Relaxed crystal structures

NaMo4O6 (P4/mbm), relaxed in r2SCAN:
{"group": "P4/mbm", "cell": {"a": 9.494, "c": 2.88}, "sites": [["Na", "2b", 0, 0, 0.5], ["Mo", "4g", 0.6016, 0.1016, 0], ["Mo", "4h", 0.8582, 0.3582, 0.5], ["O", "4h", 0.7065, 0.2065, 0.5], ["O", "8i", 0.7619, 0.9533, 0]]}

NbMoO4 (P21), relaxed in r2SCAN:
{"group": "P2_1", "cell": {"a": 5.799, "b": 4.868, "c": 5.675, "beta": 121.24}, "sites": [["Mo", "2a", 0.2409, 0.9921, 0.7688], ["Nb", "2a", 0.7744, 0.0226, 0.7307], ["O", "2a", 0.1207, 0.2247, 0.979], ["O", "2a", 0.8926, 0.7822, 0.525], ["O", "2a", 0.3942, 0.7045, 0.0481], ["O", "2a", 0.5993, 0.3055, 0.4501]]}

Mo2ReO6 (P42/mnm), no spin, relaxed in r2SCAN:
{"group": "P4_2/mnm", "cell": {"a": 4.912, "c": 8.067}, "sites": [["Re", "2a", 0, 0, 0], ["Mo", "4e", 0, 0, 0.3366], ["O", "4f", 0.2782, 0.2782, 0], ["O", "8j", 0.2818, 0.2818, 0.3363]]}

KMo4O8 (I4/m), relaxed in r2SCAN:
{"group": "I4/m", "cell": {"a": 10.05, "c": 2.893}, "sites": [["K", "2b", 0, 0, 0.5], ["Mo", "8h", 0.3334, 0.183, 0], ["O", "8h", 0.1259, 0.18, 0], ["O", "8h", 0.5431, 0.1672, 0]]}

InNb2Mo2O6 (P4/mbm), relaxed in r2SCAN:
{"group": "P4/mbm", "cell": {"a": 9.758, "c": 2.976}, "sites": [["In", "2a", 0, 0, 0], ["Nb", "4h", 0.1466, 0.6466, 0.5], ["Mo", "4g", 0.4017, 0.9017, 0], ["O", "4h", 0.2972, 0.7972, 0.5], ["O", "8i", 0.052, 0.7547, 0]]}

NbMo3O8 (P1), relaxed in r2SCAN:
{"group": "P1", "cell": {"a": 5.667, "b": 4.879, "c": 5.661, "alpha": 89.93, "beta": 120.93, "gamma": 90.2}, "sites": [["Mo", "1a", 0.235, 0.992, 0.017], ["Nb", "1a", 0.755, 0.02, 0.9685], ["Mo", "1a", 0.7672, 0.4952, 0.4812], ["Mo", "1a", 0.2159, 0.5135, 0.5072], ["O", "1a", 0.1055, 0.219, 0.228], ["O", "1a", 0.8784, 0.7216, 0.2658], ["O", "1a", 0.8857, 0.7827, 0.7695], ["O", "1a", 0.106, 0.2823, 0.7293], ["O", "1a", 0.3874, 0.7019, 0.2969], ["O", "1a", 0.6042, 0.2024, 0.2036], ["O", "1a", 0.5934, 0.3107, 0.6921], ["O", "1a", 0.3823, 0.7996, 0.7939]]}

KSrMo8O12 (P4/m), relaxed in r2SCAN:
{"group": "P4/m", "cell": {"a": 9.526, "c": 2.896}, "sites": [["K", "1b", 0, 0, 0.5], ["Sr", "1d", 0.5, 0.5, 0.5], ["Mo", "4j", 0.6012, 0.1009, 0], ["Mo", "4k", 0.8552, 0.3608, 0.5], ["O", "4k", 0.7062, 0.2075, 0.5], ["O", "4j", 0.7555, 0.953, 0], ["O", "4j", 0.2706, 0.5415, 0]]}

IrMoO4 (P21), relaxed in r2SCAN:
{"group": "P2_1", "cell": {"a": 5.754, "b": 4.811, "c": 5.55, "beta": 121.44}, "sites": [["Mo", "2a", 0.2339, 0.9921, 0.7663], ["Ir", "2a", 0.759, 0.0041, 0.7359], ["O", "2a", 0.1242, 0.2011, 0.9835], ["O", "2a", 0.9009, 0.7887, 0.5195], ["O", "2a", 0.3963, 0.6896, 0.0553], ["O", "2a", 0.6107, 0.3178, 0.446]]}

TlMo4O6 (P4/mbm), relaxed in r2SCAN:
{"group": "P4/mbm", "cell": {"a": 9.687, "c": 2.916}, "sites": [["Tl", "2a", 0, 0, 0], ["Mo", "4g", 0.1394, 0.6394, 0], ["Mo", "4h", 0.3997, 0.8997, 0.5], ["O", "4g", 0.2942, 0.7942, 0], ["O", "8j", 0.0483, 0.753, 0.5]]}

InMo4O6 (P4/mbm), relaxed in r2SCAN:
{"group": "P4/mbm", "cell": {"a": 9.704, "c": 2.853}, "sites": [["In", "2a", 0, 0, 0], ["Mo", "4g", 0.1009, 0.6009, 0], ["Mo", "4h", 0.3592, 0.8592, 0.5], ["O", "4h", 0.2068, 0.7068, 0.5], ["O", "8i", 0.0454, 0.2436, 0]]}
